Relaxed structures: P6/mmm YCu5(10-10) on C2/c Ta2O5(100)

4 cells of YCu5(10-10) on 3 of Ta2O5(100), with [1-210] along [010]; the film is strained by +3.1% and −3.1% in the plane and +0.5% along its normal. The learned potential PET-MAD placed the film on the substrate, for up to three pairs of terminations. DFT then relaxed up to 6 Å on each side of the interface, with the rest of the substrate held and the rest of the film rigid, and the same atoms of each slab alone.

The interface (60 Cu, 90 O, 36 Ta and 12 Y atoms), relaxed in r2SCAN+rVV10:
198
Lattice="4.8378 0 0 0 16.5326 0 0 0 44.8" pbc="T T F"
O 4.69 2.388 6.878
O 0.137 5.141 6.88
O 4.69 7.898 6.878
O 0.137 10.652 6.88
O 4.69 13.409 6.878
O 0.137 16.163 6.88
Ta 3.755 0.892 7.686
O 2.269 2.119 7.693
Ta 1.074 3.646 7.687
O 2.556 4.876 7.692
Ta 3.755 6.403 7.686
O 2.269 7.63 7.693
Ta 1.074 9.157 7.687
O 2.556 10.387 7.692
Ta 3.755 11.914 7.686
O 2.269 13.141 7.693
Ta 1.074 14.668 7.687
O 2.556 15.898 7.692
O 4.342 0.986 9.481
O 0.492 3.737 9.483
O 4.342 6.497 9.481
O 0.492 9.248 9.483
O 4.342 12.008 9.481
O 0.492 14.759 9.483
O 2.139 0.108 10.821
O 2.699 2.864 10.82
O 2.139 5.619 10.821
O 2.699 8.375 10.82
O 2.139 11.13 10.821
O 2.699 13.886 10.82
Ta 3.644 1.339 11.215
Ta 1.195 4.095 11.215
Ta 3.644 6.85 11.215
Ta 1.195 9.606 11.215
Ta 3.644 12.361 11.215
Ta 1.195 15.117 11.215
O 0.348 2.291 12.029
O 4.49 5.046 12.029
O 0.348 7.802 12.029
O 4.49 10.557 12.029
O 0.348 13.312 12.029
O 4.49 16.068 12.029
O 2.767 1.221 13.133
O 2.071 3.976 13.133
O 2.767 6.731 13.133
O 2.071 9.487 13.133
O 2.767 12.242 13.133
O 2.071 14.998 13.133
Ta 1.231 2.188 13.95
Ta 3.607 4.943 13.95
Ta 1.231 7.699 13.95
Ta 3.607 10.454 13.95
Ta 1.231 13.21 13.95
Ta 3.607 15.965 13.95
O 0.273 0.659 14.336
O 4.565 3.414 14.336
O 0.273 6.17 14.336
O 4.565 8.925 14.336
O 0.273 11.681 14.336
O 4.565 14.436 14.336
O 1.959 2.548 15.681
O 2.879 5.304 15.681
O 1.959 8.059 15.681
O 2.879 10.815 15.681
O 1.959 13.57 15.681
O 2.879 16.325 15.681
O 4.565 1.682 17.026
O 0.273 4.437 17.026
O 4.565 7.193 17.026
O 0.273 9.948 17.026
O 4.565 12.704 17.026
O 0.273 15.459 17.026
Ta 3.607 0.153 17.412
Ta 1.231 2.908 17.412
Ta 3.607 5.664 17.412
Ta 1.231 8.419 17.412
Ta 3.607 11.175 17.412
Ta 1.231 13.93 17.412
O 2.071 1.12 18.229
O 2.767 3.876 18.229
O 2.071 6.631 18.229
O 2.767 9.387 18.229
O 2.071 12.142 18.229
O 2.767 14.897 18.229
O 0.352 2.794 19.328
O 4.507 5.566 19.323
O 4.485 11.061 19.328
O 0.33 13.832 19.322
O 4.49 0.05 19.363
O 0.348 8.317 19.363
Ta 3.632 3.764 20.071
Ta 1.206 12.03 20.07
Ta 1.17 1.028 20.213
Ta 1.193 6.544 20.17
Ta 3.668 9.295 20.214
Ta 3.645 14.81 20.171
O 2.692 2.257 20.548
O 2.146 10.523 20.548
O 2.183 5.023 20.558
O 2.682 7.772 20.574
O 2.655 13.289 20.559
O 2.156 16.038 20.575
O 4.51 4.119 21.758
O 0.326 12.386 21.756
O 0.469 6.832 21.933
O 4.368 15.096 21.934
O 0.487 1.364 21.952
O 4.35 9.631 21.953
O 2.224 3.162 23.385
Ta 3.727 4.317 23.413
O 2.674 5.889 23.361
O 2.613 11.428 23.385
Ta 1.109 12.583 23.412
O 2.164 14.153 23.362
O 2.605 0.349 23.499
O 2.231 8.615 23.5
Ta 1.191 7.026 23.69
Ta 3.645 15.293 23.692
Ta 1.199 1.597 23.765
Ta 3.637 9.863 23.767
O 0.149 0.01 24.459
O 4.606 2.869 24.457
O 0.159 5.43 24.466
O 4.688 8.276 24.459
O 0.231 11.135 24.457
O 4.68 13.696 24.467
Y 0.268 4.112 26.324
Y 4.576 12.378 26.325
Cu 2.302 2.004 26.527
Cu 2.54 10.27 26.53
Y 0.087 0.029 26.623
Cu 2.351 6.324 26.562
Y 4.764 8.303 26.623
Cu 2.495 14.592 26.563
Cu 2.605 4.166 27.868
Cu 2.239 12.432 27.868
Cu 2.482 0.02 28.064
Cu 2.368 8.285 28.063
Cu 3.708 2.083 28.609
Cu 1.138 10.348 28.612
Cu 1.281 2.11 28.723
Cu 1.237 6.189 28.707
Cu 3.676 6.237 28.652
Cu 3.566 10.377 28.724
Cu 1.172 14.504 28.654
Cu 3.61 14.455 28.707
Cu 0.024 4.151 29.289
Cu 4.822 12.417 29.29
Cu 0.011 0.024 29.442
Cu 4.835 8.289 29.442
Cu 0.006 2.111 30.836
Y 2.429 4.156 30.785
Cu 0.003 6.195 30.842
Cu 0.002 10.377 30.837
Y 2.416 12.423 30.786
Cu 0.005 14.462 30.843
Y 2.425 0.028 30.852
Y 2.42 8.293 30.852
Cu 0.003 0.018 32.286
Cu 0.003 4.152 32.286
Cu 0.003 8.285 32.286
Cu 0.003 12.418 32.286
Cu 1.213 2.087 32.992
Cu 3.632 2.086 32.991
Cu 1.213 6.22 32.992
Cu 3.632 6.219 32.991
Cu 1.213 10.353 32.992
Cu 3.632 10.353 32.991
Cu 1.213 14.486 32.992
Cu 3.632 14.486 32.991
Cu 2.422 0.019 33.667
Cu 2.422 4.152 33.667
Cu 2.422 8.285 33.667
Cu 2.422 12.418 33.667
Cu 2.421 2.086 35.127
Cu 2.421 6.219 35.127
Cu 2.421 10.352 35.127
Cu 2.421 14.485 35.127
Y 0.004 0.019 35.168
Y 0.004 4.152 35.168
Y 0.004 8.285 35.168
Y 0.004 12.418 35.168
Cu 2.422 0.017 36.746
Cu 2.422 4.15 36.746
Cu 2.422 8.283 36.746
Cu 2.422 12.416 36.746
Cu 1.18 2.083 37.212
Cu 3.666 2.083 37.21
Cu 1.18 6.216 37.212
Cu 3.666 6.216 37.21
Cu 1.18 10.35 37.212
Cu 3.666 10.349 37.21
Cu 1.18 14.483 37.212
Cu 3.666 14.482 37.21
Cu 0.002 0.016 37.872
Cu 0.002 4.149 37.872
Cu 0.002 8.282 37.872
Cu 0.002 12.415 37.872

The strained slab of P6/mmm YCu5(10-10) alone (60 Cu and 12 Y atoms), relaxed in r2SCAN+rVV10:
72
Lattice="4.8378 0 0 0 16.5326 0 0 0 25.6" pbc="T T F"
Y 0.023 4.032 7.138
Y 0.023 8.166 7.138
Y 0.023 12.299 7.138
Y 0.023 16.432 7.138
Cu 2.439 1.967 7.183
Cu 2.439 6.1 7.183
Cu 2.439 10.234 7.183
Cu 2.439 14.367 7.183
Cu 2.442 4.035 8.576
Cu 2.442 8.168 8.576
Cu 2.442 12.301 8.576
Cu 2.442 16.434 8.576
Cu 1.218 1.968 9.267
Cu 3.665 1.968 9.265
Cu 1.218 6.101 9.267
Cu 3.665 6.101 9.265
Cu 1.218 10.234 9.267
Cu 3.665 10.234 9.265
Cu 1.218 14.367 9.267
Cu 3.665 14.367 9.265
Cu 0.022 4.035 9.953
Cu 0.022 8.168 9.953
Cu 0.022 12.301 9.953
Cu 0.022 16.434 9.953
Cu 0.022 1.968 11.431
Y 2.441 4.033 11.42
Cu 0.022 6.101 11.431
Y 2.441 8.166 11.42
Cu 0.022 10.234 11.431
Y 2.441 12.3 11.42
Cu 0.022 14.367 11.431
Y 2.441 16.433 11.42
Cu 0.022 4.034 12.874
Cu 0.022 8.167 12.874
Cu 0.022 12.3 12.874
Cu 0.022 16.434 12.874
Cu 1.232 1.969 13.579
Cu 3.651 1.969 13.578
Cu 1.232 6.102 13.579
Cu 3.651 6.102 13.578
Cu 1.232 10.235 13.579
Cu 3.651 10.235 13.578
Cu 1.232 14.369 13.579
Cu 3.651 14.368 13.578
Cu 2.44 4.034 14.254
Cu 2.44 8.168 14.254
Cu 2.44 12.301 14.254
Cu 2.44 16.434 14.254
Cu 2.44 1.968 15.714
Cu 2.44 6.101 15.714
Cu 2.44 10.235 15.714
Cu 2.44 14.368 15.714
Y 0.023 4.035 15.755
Y 0.023 8.168 15.755
Y 0.023 12.301 15.755
Y 0.023 16.434 15.755
Cu 2.441 4.033 17.333
Cu 2.441 8.166 17.333
Cu 2.441 12.299 17.333
Cu 2.441 16.432 17.333
Cu 1.199 1.966 17.799
Cu 3.685 1.965 17.797
Cu 1.199 6.099 17.799
Cu 3.685 6.098 17.797
Cu 1.199 10.232 17.799
Cu 3.685 10.232 17.797
Cu 1.199 14.365 17.799
Cu 3.685 14.365 17.797
Cu 0.021 4.032 18.459
Cu 0.021 8.165 18.459
Cu 0.021 12.298 18.459
Cu 0.021 16.431 18.459

The interface (60 Cu, 90 O, 36 Ta and 12 Y atoms), relaxed in r2SCAN+rVV10:
198
Lattice="4.8378 0 0 0 16.5326 0 0 0 44.8" pbc="T T F"
O 4.69 2.388 6.921
O 0.137 5.141 6.923
O 4.69 7.898 6.921
O 0.137 10.652 6.923
O 4.69 13.409 6.921
O 0.137 16.163 6.923
Ta 3.755 0.892 7.729
O 2.269 2.119 7.736
Ta 1.074 3.646 7.73
O 2.556 4.876 7.735
Ta 3.755 6.403 7.729
O 2.269 7.63 7.736
Ta 1.074 9.157 7.73
O 2.556 10.387 7.735
Ta 3.755 11.914 7.729
O 2.269 13.141 7.736
Ta 1.074 14.668 7.73
O 2.556 15.898 7.735
O 4.342 0.986 9.523
O 0.492 3.737 9.526
O 4.342 6.497 9.523
O 0.492 9.248 9.526
O 4.342 12.008 9.523
O 0.492 14.759 9.526
O 2.139 0.108 10.863
O 2.699 2.864 10.863
O 2.139 5.619 10.863
O 2.699 8.375 10.863
O 2.139 11.13 10.863
O 2.699 13.886 10.863
Ta 3.644 1.339 11.257
Ta 1.195 4.095 11.258
Ta 3.644 6.85 11.257
Ta 1.195 9.606 11.258
Ta 3.644 12.361 11.257
Ta 1.195 15.117 11.258
O 0.348 2.291 12.072
O 4.49 5.046 12.072
O 0.348 7.802 12.072
O 4.49 10.557 12.072
O 0.348 13.312 12.072
O 4.49 16.068 12.072
O 2.767 1.221 13.176
O 2.071 3.976 13.176
O 2.767 6.731 13.176
O 2.071 9.487 13.176
O 2.767 12.242 13.176
O 2.071 14.998 13.176
Ta 1.231 2.188 13.993
Ta 3.607 4.943 13.993
Ta 1.231 7.699 13.993
Ta 3.607 10.454 13.993
Ta 1.231 13.21 13.993
Ta 3.607 15.965 13.993
O 0.273 0.659 14.379
O 4.565 3.414 14.379
O 0.273 6.17 14.379
O 4.565 8.925 14.379
O 0.273 11.681 14.379
O 4.565 14.436 14.379
O 1.959 2.548 15.724
O 2.879 5.304 15.724
O 1.959 8.059 15.724
O 2.879 10.815 15.724
O 1.959 13.57 15.724
O 2.879 16.325 15.724
O 4.565 1.682 17.069
O 0.273 4.437 17.069
O 4.565 7.193 17.069
O 0.273 9.948 17.069
O 4.565 12.704 17.069
O 0.273 15.459 17.069
Ta 3.607 0.153 17.455
Ta 1.231 2.908 17.455
Ta 3.607 5.664 17.455
Ta 1.231 8.419 17.455
Ta 3.607 11.175 17.455
Ta 1.231 13.93 17.455
O 2.071 1.12 18.272
O 2.767 3.876 18.272
O 2.071 6.631 18.272
O 2.767 9.387 18.272
O 2.071 12.142 18.272
O 2.767 14.897 18.272
O 4.488 0.058 19.384
O 0.35 2.815 19.384
O 4.489 5.567 19.385
O 0.35 8.323 19.385
O 4.487 11.082 19.385
O 0.349 13.832 19.384
Ta 1.196 1.014 20.181
Ta 3.643 3.77 20.184
Ta 1.196 6.523 20.184
Ta 3.641 9.279 20.177
Ta 1.194 12.036 20.186
Ta 3.639 14.79 20.178
O 2.704 2.241 20.583
O 2.14 4.995 20.587
O 2.698 7.752 20.588
O 2.135 10.507 20.583
O 2.699 13.261 20.586
O 2.141 16.02 20.589
O 0.501 1.382 21.927
O 4.339 4.119 21.943
O 0.494 6.862 21.933
O 4.338 9.646 21.923
O 0.507 12.383 21.949
O 4.352 15.132 21.922
O 2.655 0.32 23.609
O 2.603 5.804 23.636
O 2.178 8.599 23.611
O 2.241 14.07 23.63
Ta 1.129 1.478 23.7
O 2.231 3.065 23.661
Ta 3.728 4.248 23.711
Ta 1.108 7.018 23.706
Ta 3.719 9.744 23.694
O 2.622 11.337 23.671
Ta 1.12 12.513 23.717
Ta 3.74 15.278 23.691
O 4.574 8.173 24.435
O 0.253 16.439 24.431
O 4.637 2.671 24.511
O 0.186 5.456 24.528
O 0.218 10.925 24.5
O 4.659 13.727 24.527
Cu 0.197 10.365 26.449
Cu 0.138 14.396 26.442
Cu 0.078 2.108 26.451
Cu 0.149 6.12 26.452
Cu 1.297 0.001 27.148
Cu 3.826 8.259 27.136
Cu 1.342 8.229 27.157
Cu 3.783 16.501 27.169
Cu 1.312 4.105 27.257
Cu 3.779 4.122 27.279
Cu 1.35 12.388 27.253
Cu 3.816 12.374 27.257
Cu 2.539 2.035 27.6
Cu 2.566 6.193 27.598
Cu 2.576 10.299 27.595
Cu 2.548 14.464 27.594
Y 0.142 2.03 29.216
Y 0.15 6.21 29.214
Cu 2.582 8.251 29.248
Y 0.146 10.297 29.212
Y 0.138 14.469 29.209
Cu 2.545 4.118 29.302
Cu 2.575 12.384 29.296
Cu 2.546 16.516 29.253
Cu 2.562 2.047 30.727
Cu 2.567 6.188 30.725
Cu 2.564 10.314 30.724
Cu 2.56 14.453 30.724
Cu 1.355 4.117 31.407
Cu 3.774 4.117 31.409
Cu 1.355 8.25 31.407
Cu 3.774 8.251 31.409
Cu 1.355 12.383 31.407
Cu 3.774 12.384 31.409
Cu 1.355 16.517 31.407
Cu 3.774 16.517 31.409
Cu 0.145 2.049 32.113
Cu 0.145 6.182 32.113
Cu 0.145 10.316 32.113
Cu 0.145 14.449 32.113
Cu 0.146 4.117 33.549
Cu 0.146 8.25 33.549
Cu 0.146 12.383 33.549
Cu 0.146 16.516 33.549
Y 2.564 2.056 33.556
Y 2.564 6.189 33.556
Y 2.564 10.322 33.556
Y 2.564 14.455 33.556
Cu 0.143 2.049 35.017
Cu 0.143 6.182 35.017
Cu 0.143 10.315 35.017
Cu 0.143 14.448 35.017
Cu 1.343 4.117 35.711
Cu 3.775 4.116 35.703
Cu 3.775 8.249 35.703
Cu 1.343 8.25 35.711
Cu 1.343 12.383 35.711
Cu 3.775 12.382 35.703
Cu 1.343 16.517 35.711
Cu 3.775 16.515 35.703
Cu 2.567 2.048 36.402
Cu 2.567 6.181 36.402
Cu 2.567 10.315 36.402
Cu 2.567 14.448 36.402
Y 0.148 2.047 37.837
Cu 2.561 4.114 37.79
Y 0.148 6.18 37.837
Cu 2.561 8.248 37.79
Y 0.148 10.314 37.837
Cu 2.561 12.381 37.79
Y 0.148 14.447 37.837
Cu 2.561 16.514 37.79

The strained slab of P6/mmm YCu5(10-10) alone (60 Cu and 12 Y atoms), relaxed in r2SCAN+rVV10:
72
Lattice="4.8378 0 0 0 16.5326 0 0 0 25.6" pbc="T T F"
Cu 0.145 2.058 7.177
Cu 0.144 6.19 7.177
Cu 0.144 10.324 7.177
Cu 0.144 14.457 7.177
Cu 1.322 4.124 7.819
Cu 3.805 4.124 7.819
Cu 1.321 8.257 7.82
Cu 3.804 8.258 7.819
Cu 1.321 12.391 7.819
Cu 3.804 12.39 7.819
Cu 1.322 16.524 7.819
Cu 3.806 16.524 7.819
Cu 2.564 2.058 8.252
Cu 2.564 6.191 8.252
Cu 2.563 10.324 8.252
Cu 2.563 14.457 8.252
Y 0.145 2.058 9.854
Cu 2.563 4.125 9.886
Y 0.145 6.194 9.854
Cu 2.563 8.258 9.886
Y 0.144 10.327 9.854
Cu 2.563 12.392 9.886
Y 0.145 14.46 9.854
Cu 2.564 16.525 9.886
Cu 2.564 2.059 11.349
Cu 2.564 6.192 11.349
Cu 2.563 10.325 11.348
Cu 2.564 14.458 11.349
Cu 1.354 4.125 12.026
Cu 3.773 4.126 12.027
Cu 1.354 8.259 12.026
Cu 3.773 8.259 12.027
Cu 1.354 12.392 12.026
Cu 3.773 12.392 12.027
Cu 1.354 16.525 12.026
Cu 3.773 16.525 12.027
Cu 0.144 2.058 12.732
Cu 0.144 6.191 12.732
Cu 0.144 10.324 12.732
Cu 0.144 14.457 12.732
Y 2.564 2.064 14.175
Cu 0.145 4.125 14.168
Y 2.564 6.197 14.175
Cu 0.145 8.258 14.168
Y 2.564 10.33 14.175
Cu 0.145 12.391 14.168
Y 2.564 14.463 14.175
Cu 0.145 16.524 14.168
Cu 0.142 2.057 15.636
Cu 0.142 6.19 15.636
Cu 0.142 10.323 15.636
Cu 0.142 14.456 15.636
Cu 1.343 4.125 16.329
Cu 3.775 4.124 16.321
Cu 1.343 8.258 16.329
Cu 3.775 8.257 16.321
Cu 1.343 12.392 16.329
Cu 3.775 12.39 16.321
Cu 1.343 16.525 16.329
Cu 3.775 16.523 16.321
Cu 2.567 2.057 17.02
Cu 2.567 6.19 17.02
Cu 2.567 10.323 17.02
Cu 2.567 14.456 17.02
Cu 2.56 4.123 18.409
Cu 2.56 8.256 18.409
Cu 2.56 12.389 18.409
Cu 2.56 16.522 18.409
Y 0.147 2.055 18.456
Y 0.147 6.189 18.456
Y 0.147 10.322 18.456
Y 0.147 14.455 18.456
